Relaxed structures: P3221 SiO2(10-10) on Cmcm NaAlF4(010)

3 cells of SiO2(10-10) on 4 of NaAlF4(010), with [0001] along [001]; the film is strained by −1.4% and −3.1% in the plane and +1.4% along its normal. The learned potential PET-MAD placed the film on the substrate, for up to three pairs of terminations. DFT then relaxed up to 6 Å on each side of the interface, with the rest of the substrate held and the rest of the film rigid, and the same atoms of each slab alone.

The interface (24 Al, 96 F, 24 Na, 90 O and 45 Si atoms), relaxed in r2SCAN+rVV10:
279
Lattice="0 5.2148 0 -14.4253 0 0 0 0 56" pbc="T T F"
F -10.82 0.036 7.202
F -7.214 0.036 7.202
F -3.608 0.036 7.202
F -0.002 0.036 7.202
F -10.82 2.583 7.213
F -7.214 2.583 7.213
F -3.607 2.583 7.213
F -0.001 2.583 7.213
Na -12.624 3.917 7.194
Na -9.018 3.917 7.194
Na -5.412 3.917 7.194
Na -1.806 3.917 7.194
Al -10.819 1.304 8.417
Al -7.213 1.304 8.417
Al -3.607 1.304 8.417
Al 0 1.304 8.417
F -12.623 1.302 8.512
F -9.017 1.302 8.512
F -5.41 1.302 8.512
F -1.804 1.302 8.512
F -10.821 2.602 9.724
F -7.215 2.602 9.724
F -3.609 2.602 9.724
F -0.002 2.602 9.724
F -10.819 5.211 9.716
F -7.213 5.211 9.716
F -3.607 5.211 9.716
F 0 5.211 9.716
F -12.622 3.912 10.926
F -9.016 3.912 10.926
F -5.409 3.912 10.926
F -1.803 3.912 10.926
Al -10.818 3.911 10.991
Al -7.212 3.911 10.991
Al -3.606 3.911 10.991
Al 0.001 3.911 10.991
F -10.819 2.666 12.254
F -7.213 2.666 12.254
F -3.606 2.666 12.254
F 0 2.666 12.254
F -10.819 5.156 12.254
F -7.213 5.156 12.254
F -3.606 5.156 12.254
F 0 5.156 12.254
Na -12.622 1.304 12.608
Na -9.016 1.304 12.608
Na -5.41 1.304 12.608
Na -1.803 1.304 12.608
Na -10.819 3.911 14.222
Na -7.213 3.911 14.222
Na -3.606 3.911 14.222
Na 0 3.911 14.222
F -12.622 0.059 14.576
F -9.016 0.059 14.576
F -5.41 0.059 14.576
F -1.803 0.059 14.576
F -12.622 2.549 14.576
F -9.016 2.549 14.576
F -5.41 2.549 14.576
F -1.803 2.549 14.576
Al -12.622 1.304 15.84
Al -9.016 1.304 15.84
Al -5.41 1.304 15.84
Al -1.803 1.304 15.84
F -10.819 1.304 15.903
F -7.213 1.304 15.903
F -3.606 1.304 15.903
F 0 1.304 15.903
F -12.622 0 17.106
F -9.016 0 17.106
F -5.41 0 17.106
F -1.803 0 17.106
F -12.622 2.607 17.106
F -9.016 2.607 17.106
F -5.41 2.607 17.106
F -1.803 2.607 17.106
F -10.819 3.911 18.309
F -7.213 3.911 18.309
F -3.606 3.911 18.309
F 0 3.911 18.309
Al -12.622 3.911 18.373
Al -9.016 3.911 18.373
Al -5.41 3.911 18.373
Al -1.803 3.911 18.373
F -12.622 2.666 19.637
F -9.016 2.666 19.637
F -5.41 2.666 19.637
F -1.803 2.666 19.637
F -12.622 5.156 19.637
F -9.016 5.156 19.637
F -5.41 5.156 19.637
F -1.803 5.156 19.637
Na -10.819 1.304 19.99
Na -7.213 1.304 19.99
Na -3.606 1.304 19.99
Na 0 1.304 19.99
Na -12.622 3.911 21.605
Na -9.016 3.911 21.605
Na -5.41 3.911 21.605
Na -1.803 3.911 21.605
F -10.819 0.059 21.959
F -7.213 0.059 21.959
F -3.606 0.059 21.959
F 0 0.059 21.959
F -10.819 2.549 21.959
F -7.213 2.549 21.959
F -3.606 2.549 21.959
F 0 2.549 21.959
F -1.771 1.222 23.228
Al -10.825 1.325 23.231
Al -7.221 1.337 23.22
Al -3.584 1.309 23.232
Al -0.006 1.312 23.238
F -12.635 1.248 23.342
F -9.058 1.302 23.252
F -5.384 1.344 23.369
F -10.896 2.811 24.323
F -3.322 2.773 24.28
F -7.357 2.717 24.363
F -0.025 2.774 24.383
F -7.317 0.088 24.461
F -0.043 0.117 24.73
F -10.813 0.18 24.738
F -3.479 0.16 24.671
F -5.368 3.991 25.179
Al -3.684 3.814 25.657
F -8.988 3.975 25.727
Al -7.117 3.989 25.69
Al -10.763 3.875 25.752
Al -0.044 3.865 25.821
F -12.605 4.061 25.887
F -1.881 4.021 25.985
F -3.859 2.38 26.627
F -10.723 2.471 26.73
F -6.803 2.665 26.723
F -0.08 2.429 26.796
F -7.011 0.004 26.909
Na -8.67 1.604 27.171
F -4.231 4.756 27.311
Na -12.492 1.62 27.527
F -0.079 4.89 27.5
F -10.372 5.002 27.617
Na -1.96 1.698 27.782
Na -5.64 1.47 27.984
O -8.599 3.24 28.574
O -12.655 3.417 28.673
Si -3.912 4.346 28.948
O -2.806 3.297 28.951
Si -13.746 4.428 29.011
Si -9.426 4.467 28.956
O -8.61 0.626 29.319
O -13.299 0.728 29.414
O -3.599 0.685 29.354
O -5.329 3.969 29.669
O -0.529 4.059 30.01
O -10.463 4.281 30.191
O -6.483 1.755 30.387
O -11.197 1.757 30.629
Si -8.018 1.271 30.679
O -1.554 1.686 30.685
Si -12.692 1.231 30.837
Si -3.1 1.259 30.804
Si -5.554 2.967 30.955
Si -0.651 2.94 31.171
Si -10.342 3.009 31.177
O -8.821 2.504 31.329
O -4.107 2.378 31.364
O -13.606 2.378 31.5
O -3.188 0.014 31.837
O -8.026 0.136 31.84
O -12.735 5.178 31.835
O -6.168 3.621 32.283
O -1.281 3.545 32.514
O -10.868 3.465 32.628
Si -7.103 4.738 33.004
Si -2.255 4.71 33.047
Si -11.834 4.676 33.07
O -10.927 0.678 33.608
O -6.126 0.664 33.607
O -1.335 0.695 33.606
O -12.804 4.148 34.226
O -7.995 4.148 34.226
O -3.187 4.148 34.226
O -13.691 1.765 34.796
O -8.883 1.765 34.796
O -4.075 1.765 34.796
Si -10.379 1.223 35.014
Si -5.571 1.223 35.014
Si -0.762 1.223 35.014
Si -12.782 2.981 35.34
Si -7.974 2.981 35.34
Si -3.165 2.981 35.34
O -11.286 2.439 35.559
O -6.478 2.439 35.559
O -1.669 2.439 35.559
O -10.401 0.054 36.127
O -5.593 0.054 36.127
O -0.785 0.054 36.127
O -13.333 3.535 36.745
O -8.524 3.535 36.745
O -3.716 3.535 36.745
Si -14.281 4.71 37.316
Si -9.472 4.71 37.316
Si -4.664 4.71 37.316
O -13.338 0.673 37.887
O -8.529 0.673 37.887
O -3.721 0.673 37.887
O -10.4 4.148 38.504
O -5.591 4.148 38.504
O -0.783 4.148 38.504
O -11.287 1.765 39.075
O -6.479 1.765 39.075
O -1.67 1.765 39.075
Si -12.784 1.223 39.293
Si -7.975 1.223 39.293
Si -3.167 1.223 39.293
Si -10.378 2.981 39.619
Si -5.569 2.981 39.619
Si -0.761 2.981 39.619
O -13.69 2.439 39.838
O -8.882 2.439 39.838
O -4.074 2.439 39.838
O -12.806 0.054 40.405
O -7.997 0.054 40.405
O -3.189 0.054 40.405
O -10.928 3.535 41.024
O -6.12 3.535 41.024
O -1.312 3.535 41.024
Si -11.877 4.71 41.594
Si -7.068 4.71 41.594
Si -2.26 4.71 41.594
O -10.934 0.673 42.166
O -6.125 0.673 42.166
O -1.317 0.673 42.166
O -12.804 4.148 42.783
O -7.995 4.148 42.783
O -3.187 4.148 42.783
O -13.691 1.765 43.353
O -8.883 1.765 43.353
O -4.075 1.765 43.353
Si -10.379 1.223 43.572
Si -5.571 1.223 43.572
Si -0.762 1.223 43.572
Si -12.773 3.008 43.907
Si -7.965 3.008 43.907
Si -3.156 3.008 43.907
O -11.289 2.424 44.139
O -6.481 2.424 44.139
O -1.672 2.424 44.139
O -10.492 5.186 44.616
O -5.684 5.186 44.616
O -0.875 5.186 44.616
O -13.211 3.745 45.273
O -8.402 3.745 45.273
O -3.594 3.745 45.273
Si -9.67 4.556 45.865
Si -4.862 4.556 45.865
Si -0.054 4.556 45.865
O -14.159 0.76 46.706
O -9.351 0.76 46.706
O -4.542 0.76 46.706
O -10.395 3.458 46.789
O -5.586 3.458 46.789
O -0.778 3.458 46.789
Si -10.312 2.039 47.544
Si -5.504 2.039 47.544
Si -0.695 2.039 47.544
O -11.789 1.5 47.648
O -6.981 1.5 47.648
O -2.172 1.5 47.648
Si -13.073 0.697 48.238
Si -8.265 0.697 48.238
Si -3.456 0.697 48.238
O -12.936 4.454 48.649
O -8.128 4.454 48.649
O -3.32 4.454 48.649
O -14.136 1.838 48.8
O -9.327 1.838 48.8
O -4.519 1.838 48.8

The strained slab of P3221 SiO2(10-10) alone (90 O and 45 Si atoms), relaxed in r2SCAN+rVV10:
135
Lattice="0 5.2148 0 -14.4253 0 0 0 0 34.56" pbc="T T F"
O -9.577 4.18 6.548
O -14.203 3.96 6.639
O -4.225 3.596 6.885
Si -9.545 4.733 7.944
Si -4.506 4.514 8.044
Si -14.273 4.659 7.968
O -13.328 0.615 8.539
O -8.545 0.625 8.548
O -3.682 0.584 8.536
O -10.447 4.222 9.194
O -5.623 4.229 9.194
O -0.816 4.242 9.206
O -11.302 1.773 9.712
O -6.508 1.776 9.714
O -1.682 1.786 9.713
Si -12.801 1.227 9.933
Si -8 1.223 9.941
Si -3.174 1.225 9.925
Si -10.411 3.004 10.255
Si -5.61 2.998 10.25
Si -0.789 3.012 10.255
O -13.7 2.482 10.409
O -8.9 2.477 10.422
O -4.093 2.469 10.395
O -12.829 0.099 11.09
O -8.022 0.091 11.091
O -3.204 0.1 11.087
O -10.964 3.527 11.674
O -6.149 3.526 11.673
O -1.34 3.528 11.678
Si -11.888 4.718 12.255
Si -7.077 4.715 12.255
Si -2.268 4.718 12.256
O -10.927 0.667 12.827
O -6.118 0.666 12.827
O -1.31 0.669 12.827
O -12.802 4.142 13.446
O -7.994 4.142 13.446
O -3.186 4.142 13.446
O -13.69 1.759 14.016
O -8.882 1.759 14.016
O -4.073 1.759 14.016
Si -10.378 1.217 14.235
Si -5.569 1.217 14.235
Si -0.761 1.217 14.235
Si -12.781 2.975 14.561
Si -7.972 2.975 14.561
Si -3.164 2.975 14.561
O -11.285 2.433 14.78
O -6.476 2.433 14.78
O -1.668 2.433 14.78
O -10.4 0.048 15.347
O -5.591 0.048 15.347
O -0.783 0.048 15.347
O -13.331 3.53 15.966
O -8.523 3.53 15.966
O -3.714 3.53 15.966
Si -14.279 4.704 16.536
Si -9.471 4.704 16.536
Si -4.663 4.704 16.536
O -13.336 0.668 17.108
O -8.528 0.668 17.108
O -3.719 0.668 17.108
O -10.398 4.142 17.725
O -5.59 4.142 17.725
O -0.781 4.142 17.725
O -11.286 1.759 18.295
O -6.477 1.759 18.295
O -1.669 1.759 18.295
Si -12.782 1.217 18.514
Si -7.974 1.217 18.514
Si -3.165 1.217 18.514
Si -10.376 2.975 18.839
Si -5.568 2.975 18.839
Si -0.759 2.975 18.839
O -13.689 2.433 19.059
O -8.88 2.433 19.059
O -4.072 2.433 19.059
O -12.804 0.048 19.626
O -7.996 0.048 19.626
O -3.187 0.048 19.626
O -10.927 3.53 20.245
O -6.119 3.53 20.245
O -1.31 3.53 20.245
Si -11.875 4.704 20.815
Si -7.067 4.704 20.815
Si -2.258 4.704 20.815
O -10.932 0.668 21.386
O -6.124 0.668 21.386
O -1.315 0.668 21.386
O -12.802 4.142 22.004
O -7.994 4.142 22.004
O -3.186 4.142 22.004
O -13.69 1.759 22.574
O -8.882 1.759 22.574
O -4.073 1.759 22.574
Si -10.378 1.217 22.793
Si -5.569 1.217 22.793
Si -0.761 1.217 22.793
Si -12.772 3.002 23.127
Si -7.963 3.002 23.127
Si -3.155 3.002 23.127
O -11.288 2.419 23.359
O -6.479 2.419 23.359
O -1.671 2.419 23.359
O -10.491 5.18 23.837
O -5.682 5.18 23.837
O -0.874 5.18 23.837
O -13.209 3.74 24.494
O -8.4 3.74 24.494
O -3.592 3.74 24.494
Si -9.669 4.551 25.086
Si -4.861 4.551 25.086
Si -0.052 4.551 25.086
O -14.158 0.755 25.926
O -9.349 0.755 25.926
O -4.541 0.755 25.926
O -10.393 3.453 26.01
O -5.585 3.453 26.01
O -0.776 3.453 26.01
Si -10.311 2.033 26.765
Si -5.502 2.033 26.765
Si -0.694 2.033 26.765
O -11.788 1.494 26.869
O -6.979 1.494 26.869
O -2.171 1.494 26.869
Si -13.072 0.692 27.459
Si -8.263 0.692 27.459
Si -3.455 0.692 27.459
O -12.935 4.448 27.87
O -8.126 4.448 27.87
O -3.318 4.448 27.87
O -14.134 1.832 28.02
O -9.326 1.832 28.02
O -4.518 1.832 28.02

The interface (24 Al, 96 F, 24 Na, 90 O and 45 Si atoms), relaxed in r2SCAN+rVV10:
279
Lattice="0 5.2148 0 -14.4253 0 0 0 0 57.6" pbc="T T F"
F -10.82 0.036 7.017
F -7.214 0.036 7.017
F -3.608 0.036 7.017
F -0.002 0.036 7.017
F -10.82 2.583 7.028
F -7.214 2.583 7.028
F -3.607 2.583 7.028
F -0.001 2.583 7.028
Na -12.624 3.917 7.009
Na -9.018 3.917 7.009
Na -5.412 3.917 7.009
Na -1.806 3.917 7.009
Al -10.819 1.304 8.232
Al -7.213 1.304 8.232
Al -3.607 1.304 8.232
Al 0 1.304 8.232
F -12.623 1.302 8.327
F -9.017 1.302 8.327
F -5.41 1.302 8.327
F -1.804 1.302 8.327
F -10.821 2.602 9.539
F -7.215 2.602 9.539
F -3.609 2.602 9.539
F -0.002 2.602 9.539
F -10.819 5.211 9.531
F -7.213 5.211 9.531
F -3.607 5.211 9.531
F 0 5.211 9.531
F -12.622 3.912 10.741
F -9.016 3.912 10.741
F -5.409 3.912 10.741
F -1.803 3.912 10.741
Al -10.818 3.911 10.806
Al -7.212 3.911 10.806
Al -3.606 3.911 10.806
Al 0.001 3.911 10.806
F -10.819 2.666 12.069
F -7.213 2.666 12.069
F -3.606 2.666 12.069
F 0 2.666 12.069
F -10.819 5.156 12.069
F -7.213 5.156 12.069
F -3.606 5.156 12.069
F 0 5.156 12.069
Na -12.622 1.304 12.422
Na -9.016 1.304 12.422
Na -5.41 1.304 12.422
Na -1.803 1.304 12.422
Na -10.819 3.911 14.037
Na -7.213 3.911 14.037
Na -3.606 3.911 14.037
Na 0 3.911 14.037
F -12.622 0.059 14.391
F -9.016 0.059 14.391
F -5.41 0.059 14.391
F -1.803 0.059 14.391
F -12.622 2.549 14.391
F -9.016 2.549 14.391
F -5.41 2.549 14.391
F -1.803 2.549 14.391
Al -12.622 1.304 15.655
F -10.819 1.304 15.718
Al -9.016 1.304 15.655
F -7.213 1.304 15.718
Al -5.41 1.304 15.655
F -3.606 1.304 15.718
Al -1.803 1.304 15.655
F 0 1.304 15.718
F -12.622 0 16.921
F -9.016 0 16.921
F -5.41 0 16.921
F -1.803 0 16.921
F -12.622 2.607 16.921
F -9.016 2.607 16.921
F -5.41 2.607 16.921
F -1.803 2.607 16.921
F -10.819 3.911 18.125
F -7.213 3.911 18.125
F -3.606 3.911 18.125
F 0 3.911 18.125
Al -12.622 3.911 18.188
Al -9.016 3.911 18.188
Al -5.41 3.911 18.188
Al -1.803 3.911 18.188
F -12.622 2.666 19.452
F -9.016 2.666 19.452
F -5.41 2.666 19.452
F -1.803 2.666 19.452
F -12.622 5.156 19.452
F -9.016 5.156 19.452
F -5.41 5.156 19.452
F -1.803 5.156 19.452
Na -10.819 1.304 19.805
Na -7.213 1.304 19.805
Na -3.606 1.304 19.805
Na 0 1.304 19.805
Na -12.622 3.911 21.42
Na -9.016 3.911 21.42
Na -5.41 3.911 21.42
Na -1.803 3.911 21.42
F -10.819 0.059 21.774
F -7.213 0.059 21.774
F -3.606 0.059 21.774
F 0 0.059 21.774
F -10.819 2.549 21.774
F -7.213 2.549 21.774
F -3.606 2.549 21.774
F 0 2.549 21.774
Al -10.824 1.304 23.041
Al -7.213 1.307 23.027
Al -3.6 1.289 23.049
F -12.633 1.222 23.112
F -5.4 1.206 23.115
Al -0.005 1.282 23.051
F -9.024 1.4 23.107
F -1.798 1.423 23.117
F -3.425 5.098 24.217
F -0.129 5.071 24.219
F -10.941 2.595 24.329
F -7.103 2.615 24.274
F -10.748 5.196 24.292
F -7.338 5.205 24.252
F -3.704 2.5 24.433
F -14.327 2.484 24.454
F -5.4 4.138 25.43
F -9.01 3.734 25.471
Al -7.204 3.936 25.542
F -1.822 3.623 25.624
Al -10.808 3.922 25.617
Al -3.623 3.937 25.616
Al -0.012 3.908 25.644
F -12.631 4.064 25.566
F -7.29 0.014 26.719
F -3.504 0.111 26.678
F -0.153 0.07 26.679
F -10.687 0.003 26.791
Na -12.595 1.254 26.807
Na -8.967 1.474 26.827
F -7.08 2.711 26.761
Na -1.834 1.544 26.877
F -10.86 2.683 26.85
Na -5.449 1.263 26.988
F -14.319 2.749 27.026
F -3.836 2.832 27.009
O -8.226 4.211 29.02
O -13.046 1.103 29.074
O -1.177 1.226 29.119
O -6.41 1.277 29.124
O -12.959 3.579 29.311
O -3.375 4.573 29.33
Si -14.238 2.427 29.487
O -0.984 3.719 29.511
Si -7.002 5.16 29.586
O -10.73 4.86 29.837
Si -12.431 5.003 29.816
Si -1.77 5.075 29.759
Si -4.397 3.552 29.937
O -5.88 4.055 30.137
Si -9.33 4.235 30.2
O -4.035 2.203 30.672
O -8.222 0.299 30.968
O -9.308 2.824 31.032
O -14.23 2.227 31.117
O -2.241 0.273 31.319
O -12.62 0.114 31.42
Si -3.205 1.429 31.896
Si -8.519 1.699 31.92
Si -13.189 1.496 32.05
O -11.999 2.508 32.523
O -7.225 2.478 32.513
O -2.418 2.652 32.547
O -4.245 0.816 33.006
O -9.244 0.963 33.162
O -14.014 1.043 33.35
O -10.009 3.732 33.694
O -5.229 3.74 33.683
O -0.379 3.737 33.699
Si -11.525 3.172 33.907
Si -6.711 3.16 33.904
Si -1.864 3.198 33.94
Si -13.913 4.947 34.247
Si -9.104 4.947 34.247
Si -4.296 4.947 34.247
O -12.417 4.405 34.467
O -7.609 4.405 34.467
O -2.8 4.405 34.467
O -11.532 2.02 35.034
O -6.724 2.02 35.034
O -1.915 2.02 35.034
O -9.655 0.287 35.653
O -4.846 0.287 35.653
O -0.038 0.287 35.653
Si -10.603 1.461 36.223
Si -5.795 1.461 36.223
Si -0.986 1.461 36.223
O -9.66 2.64 36.794
O -4.852 2.64 36.794
O -0.043 2.64 36.794
O -11.53 0.899 37.412
O -6.722 0.899 37.412
O -1.913 0.899 37.412
O -12.418 3.731 37.982
O -7.61 3.731 37.982
O -2.801 3.731 37.982
Si -13.914 3.189 38.2
Si -9.106 3.189 38.2
Si -4.297 3.189 38.2
Si -11.508 4.947 38.526
Si -6.7 4.947 38.526
Si -1.892 4.947 38.526
O -10.013 4.405 38.745
O -5.204 4.405 38.745
O -0.396 4.405 38.745
O -13.936 2.02 39.313
O -9.128 2.02 39.313
O -4.319 2.02 39.313
O -12.059 0.287 39.931
O -7.251 0.287 39.931
O -2.442 0.287 39.931
Si -13.007 1.461 40.502
Si -8.199 1.461 40.502
Si -3.39 1.461 40.502
O -12.064 2.64 41.073
O -7.256 2.64 41.073
O -2.447 2.64 41.073
O -13.935 0.899 41.691
O -9.126 0.899 41.691
O -4.318 0.899 41.691
O -10.014 3.731 42.261
O -5.205 3.731 42.261
O -0.397 3.731 42.261
Si -11.51 3.189 42.479
Si -6.702 3.189 42.479
Si -1.893 3.189 42.479
Si -13.913 4.947 42.805
Si -9.104 4.947 42.805
Si -4.296 4.947 42.805
O -12.417 4.405 43.024
O -7.609 4.405 43.024
O -2.8 4.405 43.024
O -11.532 2.02 43.591
O -6.724 2.02 43.591
O -1.915 2.02 43.591
O -9.651 0.285 44.214
O -4.843 0.285 44.214
O -0.034 0.285 44.214
Si -10.614 1.447 44.778
Si -5.805 1.447 44.778
Si -0.997 1.447 44.778
O -9.688 2.634 45.372
O -4.879 2.634 45.372
O -0.071 2.634 45.372
O -11.553 0.859 45.95
O -6.745 0.859 45.95
O -1.936 0.859 45.95
O -12.432 3.689 46.626
O -7.624 3.689 46.626
O -2.815 3.689 46.626
Si -13.945 3.163 46.785
Si -9.137 3.163 46.785
Si -4.328 3.163 46.785
Si -11.524 4.94 47.094
Si -6.715 4.94 47.094
Si -1.907 4.94 47.094
O -10.031 4.388 47.337
O -5.223 4.388 47.337
O -0.414 4.388 47.337
O -13.982 1.952 47.863
O -9.173 1.952 47.863
O -4.365 1.952 47.863
O -12.056 0.333 48.494
O -7.247 0.333 48.494
O -2.439 0.333 48.494
Si -13.035 1.463 49.082
Si -8.226 1.463 49.082
Si -3.418 1.463 49.082
O -13.014 2.045 50.467
O -8.206 2.045 50.467
O -3.398 2.045 50.467

The strained slab of P3221 SiO2(10-10) alone (90 O and 45 Si atoms), relaxed in r2SCAN+rVV10:
135
Lattice="0 5.2148 0 -14.4253 0 0 0 0 35.84" pbc="T T F"
O -6.671 1.28 6.681
O -0.335 2.748 6.881
O -12.446 1.113 7.277
Si -6.603 5.128 7.323
Si -1.196 3.972 7.474
O -7.812 4.072 7.512
O -2.744 3.609 7.638
O -12.442 3.676 7.597
Si -13.383 2.367 7.706
O -0.603 0.096 7.874
O -5.255 4.497 7.906
O -10.282 4.924 8.15
Si -11.899 5.069 8.166
Si -3.926 4.057 8.684
Si -8.906 4.297 8.692
O -13.889 2.233 9.248
O -3.358 0.135 9.521
O -8.136 0.316 9.509
O -4.32 2.688 9.479
O -9.17 2.867 9.464
O -12.302 0.176 9.716
Si -13.065 1.446 10.386
Si -3.597 1.529 10.361
Si -8.476 1.677 10.365
O -2.321 2.37 10.942
O -7.174 2.457 10.944
O -11.998 2.519 10.954
O -13.994 0.917 11.585
O -9.252 1.002 11.636
O -4.424 0.984 11.643
O -10.025 3.726 12.105
O -5.227 3.731 12.092
O -0.418 3.72 12.1
Si -6.71 3.149 12.327
Si -1.901 3.136 12.314
Si -11.52 3.164 12.338
Si -13.93 4.929 12.661
Si -9.122 4.929 12.661
Si -4.313 4.929 12.661
O -12.434 4.388 12.88
O -7.626 4.388 12.88
O -2.817 4.388 12.88
O -11.55 2.003 13.447
O -6.741 2.003 13.447
O -1.933 2.003 13.447
O -9.672 0.27 14.066
O -4.864 0.27 14.066
O -0.055 0.27 14.066
Si -10.62 1.444 14.636
Si -5.812 1.444 14.636
Si -1.004 1.444 14.636
O -9.677 2.622 15.207
O -4.869 2.622 15.207
O -0.061 2.622 15.207
O -11.548 0.882 15.825
O -6.739 0.882 15.825
O -1.931 0.882 15.825
O -12.435 3.714 16.395
O -7.627 3.714 16.395
O -2.819 3.714 16.395
Si -13.932 3.172 16.614
Si -9.123 3.172 16.614
Si -4.315 3.172 16.614
Si -11.526 4.929 16.939
Si -6.717 4.929 16.939
Si -1.909 4.929 16.939
O -10.03 4.388 17.159
O -5.222 4.388 17.159
O -0.413 4.388 17.159
O -13.954 2.003 17.726
O -9.145 2.003 17.726
O -4.337 2.003 17.726
O -12.077 0.27 18.345
O -7.268 0.27 18.345
O -2.46 0.27 18.345
Si -13.025 1.444 18.915
Si -8.216 1.444 18.915
Si -3.408 1.444 18.915
O -12.082 2.622 19.486
O -7.273 2.622 19.486
O -2.465 2.622 19.486
O -13.952 0.882 20.104
O -9.143 0.882 20.104
O -4.335 0.882 20.104
O -10.031 3.714 20.674
O -5.223 3.714 20.674
O -0.414 3.714 20.674
Si -11.527 3.172 20.893
Si -6.719 3.172 20.893
Si -1.911 3.172 20.893
Si -13.93 4.929 21.218
Si -9.122 4.929 21.218
Si -4.313 4.929 21.218
O -12.434 4.388 21.438
O -7.626 4.388 21.438
O -2.817 4.388 21.438
O -11.55 2.003 22.005
O -6.741 2.003 22.005
O -1.933 2.003 22.005
O -9.668 0.268 22.627
O -4.86 0.268 22.627
O -0.051 0.268 22.627
Si -10.631 1.43 23.192
Si -5.823 1.43 23.192
Si -1.014 1.43 23.192
O -9.705 2.617 23.785
O -4.897 2.617 23.785
O -0.088 2.617 23.785
O -11.57 0.841 24.363
O -6.762 0.841 24.363
O -1.953 0.841 24.363
O -12.449 3.672 25.039
O -7.641 3.672 25.039
O -2.832 3.672 25.039
Si -13.963 3.145 25.198
Si -9.154 3.145 25.198
Si -4.346 3.145 25.198
Si -11.541 4.923 25.507
Si -6.733 4.923 25.507
Si -1.924 4.923 25.507
O -10.048 4.37 25.751
O -5.24 4.37 25.751
O -0.431 4.37 25.751
O -13.999 1.934 26.277
O -9.19 1.934 26.277
O -4.382 1.934 26.277
O -12.073 0.315 26.908
O -7.264 0.315 26.908
O -2.456 0.315 26.908
Si -13.052 1.445 27.495
Si -8.244 1.445 27.495
Si -3.435 1.445 27.495
O -13.032 2.028 28.88
O -8.223 2.028 28.88
O -3.415 2.028 28.88
